Relaxed structures: Zn0.5Cd0.5Se/MgSe0.875Te0.125 on Zn0.625Cd0.375Se(001)

Each layer is strained to the substrate's lattice, and an alloy is one quasirandom cell.

Bulk MgSe0.875Te0.125, strained in its (001) plane (16 Mg, 14 Se and 2 Te atoms), relaxed in r2SCAN+rVV10:
32
Lattice="8.235 0 0 0 8.235 0 0 0 12.4559" pbc="T T T"
Mg 0.113 4.116 0.683
Mg 0.002 0.002 0.795
Mg 4.005 4.005 0.761
Mg 4.116 0.114 0.874
Se 2.04 0.012 2.374
Se 6.196 0.018 2.366
Se 2.038 4.107 2.376
Te 6.197 4.102 2.364
Mg 2.057 2.059 3.918
Mg 2.062 6.177 3.91
Mg 6.178 1.95 4.028
Mg 6.173 6.287 3.988
Se 0.028 2.047 5.477
Se 4.091 2.048 5.497
Se 0.02 6.186 5.472
Se 4.097 6.188 5.491
Mg 0.004 0.003 6.989
Mg 4.112 -0.001 7.035
Mg 4.118 4.118 7.025
Mg 8.234 4.112 6.98
Se 2.037 0.025 8.525
Se 6.196 0.021 8.53
Se 2.038 4.088 8.527
Se 6.197 4.098 8.533
Mg 1.945 6.179 9.984
Mg 6.29 6.177 10.025
Mg 2.053 2.049 10.095
Mg 6.181 2.059 10.102
Se 0.011 2.032 11.649
Se 4.106 2.028 11.626
Te 4.101 6.208 11.639
Se 0.018 6.204 11.656

A superlattice of the two layers (12 Cd, 24 Mg, 45 Se, 3 Te and 12 Zn atoms), relaxed in r2SCAN:
96
Lattice="8.235 0 0 0 8.235 0 0 0 36.5013" pbc="T T T"
Zn 0.04 0.019 0.786
Cd 4.053 0.014 0.809
Cd 0.026 4.127 0.764
Cd 4.079 4.102 0.762
Se 6.285 0.099 2.219
Se 6.169 4.027 2.35
Se 1.926 8.226 2.359
Se 2.054 4.129 2.455
Zn 6.215 2.023 3.739
Zn 2.02 2.032 3.755
Zn 2.023 6.205 3.786
Cd 6.22 6.224 3.794
Se 4.118 1.938 5.056
Se 8.234 2.06 5.182
Se 4.001 6.285 5.209
Se 0.124 6.173 5.328
Zn 0.034 0.042 6.616
Zn 4.079 0.043 6.613
Zn 0.032 4.075 6.626
Cd 4.069 4.061 6.623
Se 6.175 0.007 7.907
Se 2.055 0.124 8.035
Se 6.287 4.118 8.04
Se 1.931 4.008 8.171
Zn 2.024 2.022 9.594
Cd 6.236 2.015 9.613
Cd 2.014 6.229 9.597
Cd 6.232 6.228 9.604
Se 4.008 2.055 11.013
Se 0.131 1.925 11.166
Se 4.122 6.168 11.158
Se 0.004 6.292 11.309
Zn 0.037 0.037 12.743
Cd 4.083 0.044 12.712
Cd 0.043 4.062 12.71
Cd 4.06 4.059 12.718
Se 6.278 0.131 14.173
Se 1.961 0.008 14.278
Se 6.171 3.988 14.279
Se 2.051 4.113 14.414
Zn 2.036 2.015 15.714
Zn 6.201 2.03 15.731
Zn 2.031 6.223 15.696
Cd 6.191 6.206 15.688
Se 0.011 2.019 17.127
Se 4.108 1.996 17.075
Se 0.111 6.214 17.207
Se 3.997 6.225 17.156
Mg 3.987 4.092 18.545
Mg 0.124 4.097 18.605
Mg 0.019 0.018 18.738
Mg 4.099 0.013 18.711
Se 2.074 4.102 20.238
Te 6.155 4.121 20.192
Se 6.168 8.23 20.226
Se 2.068 0.008 20.264
Mg 6.16 1.962 21.845
Mg 2.075 2.061 21.777
Mg 2.065 6.167 21.765
Mg 6.171 6.272 21.862
Se 0.017 2.046 23.295
Se 4.101 2.046 23.346
Se 0.025 6.185 23.329
Se 4.094 6.185 23.345
Mg 0.013 0.02 24.832
Mg 0.001 4.094 24.815
Mg 4.12 4.115 24.855
Mg 4.11 8.233 24.873
Se 2.044 0.028 26.361
Se 6.196 0.03 26.359
Se 2.043 4.084 26.357
Se 6.196 4.087 26.357
Mg 1.962 6.18 27.811
Mg 6.283 6.174 27.823
Mg 2.063 2.048 27.925
Mg 6.178 2.061 27.94
Se 0.013 6.202 29.444
Se 0.013 2.04 29.452
Se 4.11 2.04 29.468
Te 4.115 6.191 29.468
Mg 0.105 4.125 30.925
Mg 8.232 0.002 31.017
Mg 4.126 0.106 31.146
Mg 4.022 4.007 31.081
Se 2.023 0.012 32.589
Se 6.215 0.017 32.614
Se 2.011 4.116 32.635
Te 6.235 4.111 32.662
Mg 2.011 2.043 34.134
Mg 2.03 6.204 34.138
Mg 6.224 1.934 34.29
Mg 6.201 6.311 34.269
Se 4.071 2.04 35.629
Se 4.08 6.194 35.66
Se 0.056 1.948 35.776
Se 0.037 6.31 35.774
